Relaxed structures from a DFT study of these cases:
- an O vacancy with 2 N in place of 2 O beside it near the interface of amorphous HfO2 on amorphous InGaZn4O7
- an O vacancy near the interface of amorphous HfO2 on amorphous InGaZn4O7

They can include metastable forms and reference structures, such as a clean host or a free molecule. Learned potentials proposed many of the starting structures, and made any amorphous part.

A periodic cell (Ga11Hf40In11N2O154Zn44, charge -2), relaxed in r2SCAN:
262
Lattice="11 0 0 0 11 0 0 0 26.5684" pbc="T T T"
O 4.381 8.551 0.043
O 10.923 7.062 0.514
O 2.95 6.398 0.604
In 1.434 2.495 0.863
O 6.71 8.887 0.933
O 9.69 9.426 0.859
Zn 0.077 10.764 1.038
Zn 7.308 7.035 1.08
O 1.87 9.944 1.125
O 6.127 5.483 1.312
Zn 5.879 1.706 1.433
O 1.264 4.462 1.44
Zn 2.849 8.322 1.369
O 5.149 10.899 1.48
In 7.951 10.393 1.63
Zn 3.289 0.003 2.048
O 10.804 1.514 2.009
Zn 4.375 5.945 1.986
Zn 10.112 7.842 2.17
O 7.729 1.337 2.319
O 2.557 1.758 2.465
O 5.284 3.141 2.541
O 8.819 4.014 2.614
Zn 5.474 9.068 2.564
Zn 6.828 4.229 2.697
O 8.38 7.151 2.728
Ga 9.23 2.256 2.79
O 4.108 7.753 2.822
Zn 1.405 5.111 3.208
O 3.395 5.337 3.591
O 0.064 6.472 3.595
O 7.003 9.86 3.603
Zn 0.912 1.729 3.741
In 3.673 3.111 3.777
O 10.198 9.125 3.891
O 3.952 10.526 3.901
In 8.965 5.605 4.046
Zn 5.755 0.219 4.367
O 1.624 3.447 4.368
O 9.883 1.749 4.516
O 7.017 4.692 4.606
Ga 3.455 6.955 4.613
O 2.119 8.343 4.617
Zn 8.195 8.686 4.605
Ga 0.336 7.902 4.745
Zn 10.111 10.834 4.855
O 4.942 2.001 5.129
Ga 2.727 10.025 5.131
O 1.235 0.265 5.184
O 8.131 7.04 5.632
O 4.946 7.348 5.597
Zn 6.307 3.265 5.675
O 9.987 4.836 5.762
Zn 1.006 4.568 5.866
Zn 6.375 6.083 5.882
Zn 9.512 2.945 6.105
O 2.353 5.957 6.199
O 8.928 10.099 6.22
O 6.062 10.742 6.313
O 10.953 7.757 6.519
Zn 5.368 8.911 6.643
Zn 4.583 1.035 6.809
Ga 1.085 1.289 6.774
O 7.808 2.192 6.824
O 3.49 9.799 6.808
O 0.382 2.961 6.931
Ga 7.724 0.26 7.011
O 5.555 4.601 7.072
In 9.388 6.366 7.218
Zn 3.751 5.234 7.436
O 2.741 1.185 7.605
Zn 10.379 9.354 7.605
O 10.868 0.314 7.781
Zn 1.553 7.138 7.754
O 6.323 8.046 8.179
O 8.021 5.114 8.318
O 5.263 1.925 8.474
In 6.873 3.322 8.541
Ga 2.634 10.374 8.453
O 0.03 5.82 8.627
O 1.343 8.965 8.601
Zn 0.611 3.956 8.669
O 2.595 4.131 8.753
O 3.316 6.823 8.796
O 9.399 7.978 8.849
O 7.549 10.89 8.812
Zn 3.394 2.414 9.1
Zn 4.549 8.25 9.211
In 6.611 6.213 9.419
Zn 5.827 0.398 9.528
Ga 0.046 0.897 9.548
O 4.167 10.13 9.557
In 7.761 9.009 9.668
O 1.77 0.255 9.939
O 10.881 2.646 9.872
O 5.155 4.858 10.129
Ga 10.072 6.462 10.151
In 3.112 5.451 10.396
O 10.11 10.645 10.518
O 5.852 7.821 10.643
In 0.72 9.299 10.615
O 7.298 3.061 10.675
O 8.253 6.338 10.867
O 3.763 2.129 10.987
O 0.182 7.438 11.269
Zn 5.322 3.423 11.39
O 10.315 4.923 11.395
O 5.883 0.338 11.456
Zn 8.459 4.361 11.53
Zn 0.272 3.292 11.633
In 3.711 10.983 11.588
O 8.042 9.202 11.747
O 2.01 4.471 11.919
O 3.612 6.59 12.19
O 1.908 9.923 12.241
Zn 9.256 10.837 12.199
Zn 6.948 1.761 12.336
Ga 5.186 7.51 12.298
Zn 2.62 2.563 12.437
Zn 8.242 7.423 12.549
Zn 6.465 10.003 12.682
Zn 0.159 5.988 12.82
O 4.507 9.178 12.823
Zn 2.632 8.282 12.907
O 0.78 2.01 13.008
N 5.752 3.156 13.284
N 8.299 0.941 13.494
O 6.425 6.865 13.47
O 3.779 0.755 13.603
O 8.503 4.201 13.557
Zn 2.757 5.313 13.581
O 10.265 9.938 13.727
Zn 1.077 10.894 13.805
Zn 6.549 4.809 13.919
O 9.556 6.824 13.858
O 1.504 7.097 13.875
O 2.878 3.278 14.287
Ga 8.643 2.535 14.416
Zn 10.905 8.243 14.399
O 6.965 9.486 14.426
O 0.023 4.573 14.645
Hf 4.585 2.326 14.73
Zn 4.003 10.167 14.842
Hf 0.919 2.761 15.001
O 2.028 9.469 15.137
Hf 8.691 10.329 15.114
Hf 9.325 5.402 15.338
O 3.144 5.716 15.408
O 1.38 0.866 15.502
O 7.25 5.799 15.533
O 10.049 2.08 15.596
Hf 6.504 7.775 15.559
O 4.382 8.321 15.63
O 4.952 0.726 16.025
Hf 2.385 7.53 15.967
O 8.481 8.251 16.007
O 8.146 3.598 16.076
O 5.058 3.785 16.159
O 0.399 7.448 16.22
O 7.79 0.671 16.335
O 10.285 9.909 16.381
O 1.794 3.38 16.771
Hf 1.258 10.463 16.99
Hf 3.376 4.66 17.108
O 5.651 6.667 17.137
O 6.234 9.236 17.119
O 9.485 5.963 17.316
Hf 8.903 2.127 17.422
Hf 6.59 4.84 17.361
Hf 9.933 8.068 17.434
Hf 6.074 0.19 17.57
O 2.601 8.978 17.601
O 3.038 6.529 17.816
Hf 4.558 8.226 17.973
O 2.12 0.856 18.115
O 10.437 0.964 18.201
O 10.265 3.506 18.294
Hf 1.024 2.41 18.531
O 4.904 4.45 18.535
O 7.643 3.384 18.56
O 0.099 9.483 18.662
O 7.771 0.718 18.801
O 8.588 8.824 18.847
O 4.754 10.144 18.776
O 7.469 5.995 18.969
O 2.369 3.996 19.144
O 5.298 1.676 19.203
Hf 9.202 4.966 19.325
O 0.509 7.008 19.347
Hf 9.462 10.64 19.593
O 5.497 7.675 19.755
Hf 4.258 3.329 20.072
Hf 1.718 5.692 20.237
Hf 7.588 7.713 20.188
Hf 1.125 8.793 20.28
Hf 4.42 0.056 20.472
O 0.818 2.041 20.517
Hf 7.272 2.111 20.46
O 2.477 10.337 20.548
O 10.907 4.727 20.7
O 9.136 1.292 20.783
O 2.716 7.533 20.761
O 8.597 3.769 20.861
O 9.032 6.525 20.878
O 5.909 3.54 21.123
O 10.97 10.39 21.056
O 3.433 1.709 21.175
O 3.536 4.973 21.237
O 6.286 0.474 21.283
O 8.445 9.62 21.255
Hf 10.259 2.796 21.588
Hf 4.675 7.453 21.633
O 4.723 9.534 21.85
Hf 1.679 0.699 21.884
O 0.029 8.016 22.012
O 6.734 8.051 22.081
O 1.361 5.869 22.344
Hf 10.126 5.975 22.522
O 5.762 5.943 22.563
O 7.548 2.369 22.735
Hf 6.623 10.071 22.684
Hf 9.937 9.847 22.822
O 10.873 1.166 22.908
O 1.665 3.152 22.883
Hf 6.546 4.108 23.021
Hf 2.907 4.572 23.135
O 1.672 9.734 23.064
O 10.286 3.982 23.228
O 8.243 5.474 23.41
O 3.611 7.333 23.37
Hf 1.587 7.706 23.409
O 4.617 3.48 23.645
O 8.319 10.832 23.589
O 8.929 8.144 23.659
O 2.36 0.961 23.847
Hf 7.102 7.098 24.027
O 5.73 0.536 24.181
O 10.977 6.7 24.447
Hf 0.542 2.395 24.52
O 6.118 8.881 24.458
Hf 7.719 1.463 24.668
O 2.462 5.621 24.803
O 10.76 9.671 24.752
Hf 4.078 1.843 24.852
Zn 9.168 4.084 24.933
O 7.25 3.586 25.011
O 9.543 2.039 25.054
Hf 1.858 10.363 25.119
O 5.626 6.044 25.178
O 2.102 8.315 25.28
Hf 3.921 7.066 25.436
O 2.422 2.891 25.585
Hf 9.859 8.068 25.62
O 0.001 4.05 25.74
O 3.703 10.999 25.76
O 8.155 7.041 25.858
O 0.795 0.88 26.047
Hf 5.576 10.117 26.058
O 7.297 0.293 26.31
O 5.195 2.524 26.331
Zn 5.94 4.355 26.282
Hf 1.099 5.622 26.371

A periodic cell (Ga11Hf40In11N2O154Zn44, charge +4, net moment 2 μB), relaxed in HSE06:
262
Lattice="11 0 0 0 11 0 0 0 26.5684" pbc="T T T"
O 4.309 8.568 0.163
O 2.91 6.384 0.57
O 10.889 7.126 0.55
In 1.452 2.493 0.92
O 9.645 9.502 0.896
O 6.65 8.959 1.002
Zn 7.287 7.11 1.125
Zn 0.115 10.757 1.108
O 6.121 5.555 1.323
O 1.135 4.452 1.412
O 1.811 9.903 1.445
Zn 5.851 1.787 1.499
Zn 2.787 8.281 1.455
In 7.905 10.461 1.63
O 5.103 10.978 1.603
O 10.811 1.536 2.032
Zn 4.332 5.916 1.954
Zn 10.093 7.84 2.205
Zn 3.243 10.984 2.195
O 7.733 1.373 2.332
O 2.582 1.789 2.495
O 5.298 3.252 2.588
O 8.831 4.037 2.647
Zn 5.455 9.05 2.626
Zn 6.856 4.333 2.701
Ga 9.236 2.284 2.791
O 8.358 7.156 2.791
O 4.143 7.695 2.86
Zn 1.375 5.053 3.195
O 3.347 5.309 3.577
O 0.018 6.369 3.647
O 6.996 9.86 3.63
Zn 0.911 1.718 3.743
In 3.675 3.131 3.776
O 10.199 9.039 3.921
O 3.934 10.405 4.005
In 8.992 5.576 4.107
Zn 5.714 0.134 4.401
O 1.648 3.408 4.413
Zn 8.153 8.534 4.45
O 9.871 1.728 4.513
O 7.07 4.701 4.639
Ga 3.551 6.912 4.568
O 2.105 8.184 4.557
Zn 10.049 10.796 4.742
Ga 0.322 7.798 4.764
O 4.968 1.93 5.019
O 1.19 0.141 5.066
Ga 2.651 9.867 5.132
Zn 6.356 3.18 5.489
O 8.226 7.029 5.665
O 4.999 7.194 5.657
O 9.975 4.763 5.834
Zn 0.957 4.498 5.904
Zn 9.476 2.881 6.125
Zn 6.478 5.961 6.066
O 8.852 10.198 6.154
O 2.302 5.871 6.276
O 5.929 10.688 6.414
Ga 1.1 1.164 6.634
O 0.011 7.714 6.562
Zn 5.31 8.811 6.648
Zn 4.598 1.186 6.758
O 7.699 2.174 6.786
O 3.236 9.269 6.813
O 0.383 2.799 6.929
O 5.301 4.282 6.874
Ga 7.623 0.276 6.954
O 2.781 0.898 7.319
In 9.42 6.324 7.272
Zn 3.633 5.04 7.439
Zn 10.164 9.328 7.372
Zn 1.899 7.396 7.523
O 0.062 0.07 7.709
O 7.615 5.284 7.937
O 6.315 8.103 8.264
Ga 2.587 10.227 8.33
In 6.462 3.435 8.44
O 5.12 1.778 8.57
Zn 0.629 3.706 8.712
O 10.631 5.374 8.73
O 3.431 6.631 8.821
O 9.438 8.146 8.816
O 1.423 8.844 8.8
O 7.604 10.901 8.794
O 2.599 3.874 8.888
Zn 3.256 2.092 9.261
Zn 4.551 8.1 9.286
Zn 5.727 0.16 9.442
Ga 0.199 0.689 9.436
In 6.623 6.244 9.466
O 4.151 9.98 9.46
O 2.006 0.513 9.73
In 7.727 8.982 9.715
O 10.735 2.377 9.823
O 5.373 4.684 9.966
O 7.401 2.755 10.248
Zn 8.362 1.061 10.338
In 0.003 8.746 10.337
In 3.376 5.243 10.4
Ga 10.049 5.755 10.389
O 10.016 10.694 10.422
O 5.974 7.814 10.74
O 8.225 6.024 10.87
O 6.646 0.251 11.244
O 3.893 1.619 11.243
O 0.103 6.937 11.291
In 3.241 10.602 11.301
Zn 8.083 4.109 11.419
Zn 5.82 2.076 11.456
O 8.593 8.798 11.603
Zn 10.771 2.511 11.737
O 10.053 4.343 11.66
O 1.491 9.589 11.751
O 2.271 4.375 11.923
O 3.641 6.726 12.112
Zn 9.254 10.448 12.328
Zn 2.634 2.536 12.388
Ga 5.163 7.721 12.377
N 9.098 1.481 12.566
Zn 8.27 7.183 12.604
Zn 2.094 7.983 12.569
O 4.557 9.456 12.57
O 6.863 4.084 13.047
Zn 0.031 5.487 12.956
Zn 6.243 10.584 13.018
O 0.965 1.647 13.062
N 6.052 3.024 13.157
Zn 2.815 5.367 13.478
O 6.406 7.104 13.636
O 1.288 6.755 13.815
Zn 1.047 10.718 13.813
O 10.286 9.788 13.859
O 4.89 0.648 14.025
O 9.495 6.378 14.03
Ga 9.295 2.52 14.131
O 2.994 2.976 14.296
O 10.731 3.904 14.326
O 2.241 9.215 14.343
O 7.356 9.694 14.328
Zn 10.697 7.92 14.421
Zn 6.319 5.297 14.49
Zn 4.015 10.027 14.553
Hf 4.804 2.414 14.917
Hf 1.117 2.56 15.192
O 3.238 5.852 15.251
O 10.083 1.383 15.374
O 8.364 3.438 15.403
Hf 9.032 10.373 15.418
O 1.649 0.681 15.585
Hf 6.76 8.097 15.617
O 4.541 8.446 15.559
Hf 2.467 7.687 15.723
O 5.307 4.309 15.846
Hf 9.496 5.128 15.764
O 7.61 5.954 15.828
O 8.72 8.457 16.147
O 0.524 7.557 16.201
O 7.809 0.728 16.354
O 5.086 1.614 16.65
O 10.59 10.022 16.63
O 2.145 3.514 16.662
O 10.675 3.486 16.943
Hf 3.528 4.921 17.024
O 6.27 9.538 17.038
O 5.785 6.989 17.122
Hf 9.014 2.181 17.175
O 2.694 9.303 17.239
Hf 1.394 10.798 17.387
O 9.769 6.121 17.547
Hf 6.63 5.245 17.563
O 3.153 6.813 17.632
Hf 6.188 0.477 17.734
Hf 10.274 8.192 17.672
O 8.201 3.958 17.917
Hf 4.607 8.511 17.852
O 10.462 1.307 18.317
O 2.179 1.356 18.274
O 4.999 4.473 18.433
Hf 1.008 2.89 18.523
O 4.732 10.386 18.732
O 7.883 1.088 18.839
O 8.7 9.005 18.833
O 0.254 9.73 18.88
O 2.519 4.31 19.006
O 7.463 6.246 19.086
O 5.436 1.821 19.419
Hf 9.221 5.233 19.369
O 0.499 7.276 19.382
Hf 9.518 10.835 19.688
O 5.554 8.004 19.759
O 0.085 4.514 19.943
Hf 4.268 3.452 20.082
Hf 1.718 5.847 20.199
Hf 7.64 8.007 20.276
Hf 4.408 0.181 20.496
O 0.822 2.144 20.499
O 8.669 3.668 20.499
Hf 1.144 8.955 20.538
O 2.469 10.512 20.505
Hf 7.218 2.137 20.724
O 2.745 7.638 20.734
O 9.06 6.62 20.929
O 9.085 1.276 21.069
O 5.914 3.749 21.138
O 3.458 1.859 21.191
O 8.645 9.628 21.195
O 0.014 10.585 21.179
O 6.311 0.399 21.312
O 3.404 4.984 21.262
Hf 10.28 2.886 21.552
Hf 4.672 7.647 21.625
Hf 1.665 0.873 21.884
O 4.563 9.689 21.943
O 10.992 8.188 22.142
O 1.162 5.946 22.218
O 6.711 8.305 22.17
O 5.749 6.13 22.498
O 7.368 2.522 22.784
Hf 9.907 6.343 22.77
O 1.423 3.206 22.882
O 10.071 4.308 22.93
Hf 9.852 10.053 22.85
Hf 6.314 10.233 22.939
O 10.838 1.243 22.967
O 1.775 9.769 23.024
Hf 6.33 4.289 23.126
Hf 2.69 4.631 23.117
O 3.574 7.375 23.34
O 8.072 5.597 23.541
Hf 1.574 7.751 23.467
O 8.151 10.887 23.617
O 4.427 3.608 23.678
O 8.917 8.148 23.676
O 2.338 1.076 23.856
Hf 7.007 7.252 24.09
O 5.599 0.68 24.243
Hf 0.473 2.39 24.609
O 10.962 6.825 24.553
O 5.878 8.937 24.585
Hf 7.617 1.566 24.735
O 2.341 5.778 24.739
O 10.752 9.747 24.733
Zn 9.089 4.16 24.779
Hf 3.985 1.966 24.951
O 9.462 2.128 25.015
O 7.16 3.639 25.036
Hf 1.835 10.435 25.026
O 5.564 6.061 25.123
O 2.126 8.432 25.291
Hf 3.883 7.15 25.441
O 2.322 3.006 25.631
O 10.915 4.169 25.558
Hf 9.827 8.195 25.7
O 3.603 0.095 25.847
O 8.087 7.239 25.897
O 0.783 0.902 26.085
Hf 5.439 10.181 26.242
O 7.193 0.364 26.334
Zn 5.914 4.428 26.328
O 5.125 2.613 26.405
Hf 1.02 5.65 26.363

A periodic cell (Ga11Hf40In11N2O154Zn44, charge +4, net moment 2 μB), relaxed in HSE06:
262
Lattice="11 0 0 0 11 0 0 0 26.5684" pbc="T T T"
O 4.327 8.585 0.129
O 2.922 6.399 0.552
O 10.899 7.139 0.559
In 1.442 2.522 0.91
O 9.646 9.513 0.898
O 6.667 8.977 0.973
Zn 7.287 7.123 1.121
Zn 0.099 10.786 1.083
O 6.114 5.565 1.311
O 1.159 4.482 1.417
Zn 2.781 8.309 1.38
O 1.816 9.937 1.355
Zn 5.837 1.807 1.504
In 7.909 10.482 1.622
O 5.103 10.991 1.584
Zn 4.316 5.91 1.928
O 10.802 1.562 2.015
Zn 3.234 0.005 2.164
Zn 10.092 7.852 2.215
O 7.721 1.4 2.314
O 2.565 1.806 2.49
O 5.285 3.263 2.619
Zn 5.463 9.092 2.576
O 8.817 4.058 2.656
Zn 6.847 4.352 2.687
Ga 9.226 2.304 2.775
O 8.348 7.176 2.796
O 4.153 7.731 2.79
Zn 1.363 5.081 3.209
O 3.34 5.357 3.592
O 6.992 9.882 3.612
Zn 0.896 1.741 3.738
O 0.001 6.376 3.67
In 3.64 3.151 3.78
O 10.216 9.038 3.922
O 3.905 10.402 3.97
In 8.964 5.599 4.119
Zn 5.676 0.127 4.391
O 1.623 3.436 4.415
O 9.864 1.731 4.488
Ga 3.608 7.01 4.468
Zn 8.143 8.563 4.467
O 7.028 4.731 4.628
O 2.109 8.184 4.58
Zn 10.064 10.8 4.72
Ga 0.323 7.796 4.792
O 4.907 1.927 5.033
O 1.194 0.162 5.065
Ga 2.647 9.882 5.137
Zn 6.281 3.203 5.419
O 4.975 7.234 5.646
O 8.177 7.043 5.682
O 9.911 4.766 5.847
Zn 0.887 4.481 5.929
Zn 9.447 2.877 6.089
Zn 6.43 5.983 6.056
O 8.836 10.208 6.104
O 2.169 5.808 6.449
O 5.906 10.685 6.38
O 10.955 7.726 6.577
Ga 1.089 1.15 6.65
O 7.663 2.185 6.729
Zn 5.29 8.812 6.713
Zn 4.579 1.149 6.779
O 3.248 9.351 6.818
Ga 7.597 0.271 6.913
O 0.325 2.766 6.926
O 5.292 4.305 6.883
In 9.368 6.345 7.297
O 2.762 0.944 7.378
Zn 10.075 9.328 7.385
Zn 3.602 5.01 7.458
Zn 1.769 7.295 7.644
O 0.093 0.005 7.715
O 7.585 5.261 7.989
In 6.554 3.375 8.324
O 6.293 8.079 8.313
Ga 2.55 10.189 8.359
O 5.136 1.791 8.586
Zn 0.602 3.689 8.7
O 10.61 5.366 8.712
O 7.608 10.923 8.719
O 9.364 8.155 8.822
O 2.566 3.859 8.921
O 3.502 6.592 8.873
O 1.425 8.775 8.872
Zn 3.204 2.057 9.213
Zn 4.561 8.107 9.334
Ga 0.171 0.652 9.438
Zn 5.746 0.202 9.511
In 6.591 6.172 9.537
O 4.15 9.987 9.477
O 1.974 0.468 9.753
O 10.727 2.35 9.811
In 7.671 9.034 9.819
O 5.333 4.543 10.126
O 7.39 2.72 10.218
Zn 8.322 1.012 10.328
In 3.303 5.242 10.43
Ga 10.07 5.714 10.395
In 10.916 8.705 10.391
O 9.98 10.691 10.43
O 6.004 7.742 10.794
O 8.242 5.939 10.883
Zn 5.545 2.754 11.144
O 6.86 10.81 11.133
O 3.891 1.639 11.196
O 0.214 6.848 11.248
In 3.227 10.595 11.306
Zn 8.17 4.014 11.42
O 8.819 8.65 11.584
Zn 10.769 2.442 11.731
O 10.105 4.294 11.656
O 1.467 9.589 11.781
O 2.247 4.358 11.967
O 3.638 6.71 12.136
Zn 9.2 10.398 12.338
Zn 2.623 2.507 12.381
Ga 5.159 7.7 12.416
N 9.08 1.46 12.587
Zn 8.29 7.106 12.609
Zn 2.084 7.966 12.559
O 4.551 9.44 12.558
Zn 0.08 5.45 12.95
Zn 6.247 10.607 12.951
O 0.975 1.615 13.055
N 5.993 3.092 13.058
O 6.972 4.022 13.06
Zn 2.83 5.354 13.498
O 6.427 7.066 13.641
O 1.299 6.75 13.833
Zn 1.054 10.677 13.776
O 10.286 9.777 13.866
O 4.928 0.632 13.984
O 9.528 6.337 14.031
Ga 9.301 2.51 14.141
O 3.013 2.934 14.29
O 10.749 3.878 14.331
O 2.265 9.202 14.347
O 7.37 9.683 14.295
Zn 10.695 7.905 14.423
Zn 6.381 5.247 14.489
Zn 4.04 10.017 14.537
Hf 4.832 2.397 14.876
Hf 1.133 2.529 15.187
O 3.256 5.839 15.256
O 10.098 1.375 15.382
O 8.38 3.428 15.422
Hf 9.036 10.366 15.412
O 4.56 8.431 15.544
O 1.66 0.651 15.571
Hf 6.773 8.087 15.601
Hf 2.477 7.676 15.717
O 5.33 4.285 15.833
Hf 9.527 5.11 15.771
O 7.638 5.94 15.831
O 8.729 8.447 16.139
O 0.535 7.556 16.205
O 7.813 0.729 16.343
O 5.086 1.589 16.612
O 10.588 10.019 16.635
O 2.149 3.502 16.652
O 10.678 3.484 16.959
Hf 3.543 4.9 17.018
O 6.28 9.535 17.02
O 5.809 6.984 17.115
Hf 9.021 2.172 17.181
O 2.71 9.285 17.236
Hf 1.407 10.779 17.372
O 9.784 6.113 17.55
Hf 6.649 5.239 17.56
O 3.173 6.794 17.631
Hf 6.192 0.472 17.715
Hf 10.281 8.186 17.669
Hf 4.624 8.499 17.841
O 8.206 3.943 17.938
O 2.185 1.339 18.262
O 10.47 1.301 18.323
O 5.015 4.463 18.425
Hf 1.018 2.875 18.52
O 4.745 10.376 18.723
O 7.89 1.078 18.832
O 8.71 9.002 18.831
O 0.267 9.721 18.877
O 2.532 4.295 19.001
O 7.479 6.241 19.087
O 5.443 1.817 19.402
Hf 9.235 5.227 19.37
O 0.51 7.27 19.381
Hf 9.532 10.832 19.683
O 5.571 7.999 19.751
O 0.099 4.507 19.949
Hf 4.28 3.446 20.075
Hf 1.734 5.843 20.189
Hf 7.656 8.002 20.272
Hf 4.42 0.177 20.484
O 0.839 2.136 20.497
O 8.681 3.674 20.515
Hf 1.157 8.95 20.531
O 2.482 10.506 20.508
Hf 7.232 2.136 20.71
O 2.76 7.637 20.724
O 9.078 6.618 20.929
O 9.099 1.278 21.057
O 5.928 3.745 21.128
O 3.473 1.854 21.186
O 8.658 9.627 21.195
O 0.029 10.581 21.176
O 6.32 0.405 21.304
O 3.421 4.987 21.251
Hf 10.297 2.886 21.547
Hf 4.686 7.646 21.612
Hf 1.68 0.868 21.885
O 4.582 9.686 21.932
O 0.007 8.189 22.143
O 1.177 5.95 22.212
O 6.727 8.302 22.162
O 5.762 6.129 22.491
O 7.379 2.518 22.775
Hf 9.927 6.337 22.768
Hf 9.87 10.049 22.848
O 1.448 3.211 22.872
O 10.097 4.3 22.941
Hf 6.333 10.232 22.925
O 10.852 1.248 22.96
O 1.783 9.777 23.038
Hf 6.347 4.286 23.113
Hf 2.708 4.639 23.107
O 3.587 7.387 23.331
O 8.09 5.593 23.534
Hf 1.586 7.758 23.468
O 8.167 10.886 23.609
O 4.444 3.611 23.67
O 8.933 8.146 23.674
O 2.342 1.082 23.863
Hf 7.025 7.251 24.079
O 5.612 0.673 24.244
Hf 0.487 2.405 24.595
O 10.974 6.826 24.557
O 5.9 8.938 24.571
Hf 7.636 1.569 24.72
O 2.354 5.787 24.728
O 10.757 9.753 24.741
Zn 9.1 4.165 24.784
Hf 3.991 1.976 24.947
O 9.476 2.137 25.006
O 7.168 3.637 25.028
Hf 1.842 10.442 25.045
O 5.579 6.064 25.112
O 2.131 8.431 25.295
Hf 3.904 7.157 25.42
O 2.334 3.021 25.624
O 10.926 4.173 25.573
Hf 9.834 8.198 25.703
O 3.616 0.11 25.842
O 8.098 7.234 25.895
O 0.785 0.927 26.077
Hf 5.459 10.201 26.21
O 7.21 0.377 26.323
Zn 5.923 4.434 26.312
O 5.119 2.629 26.412
Hf 1.03 5.668 26.355
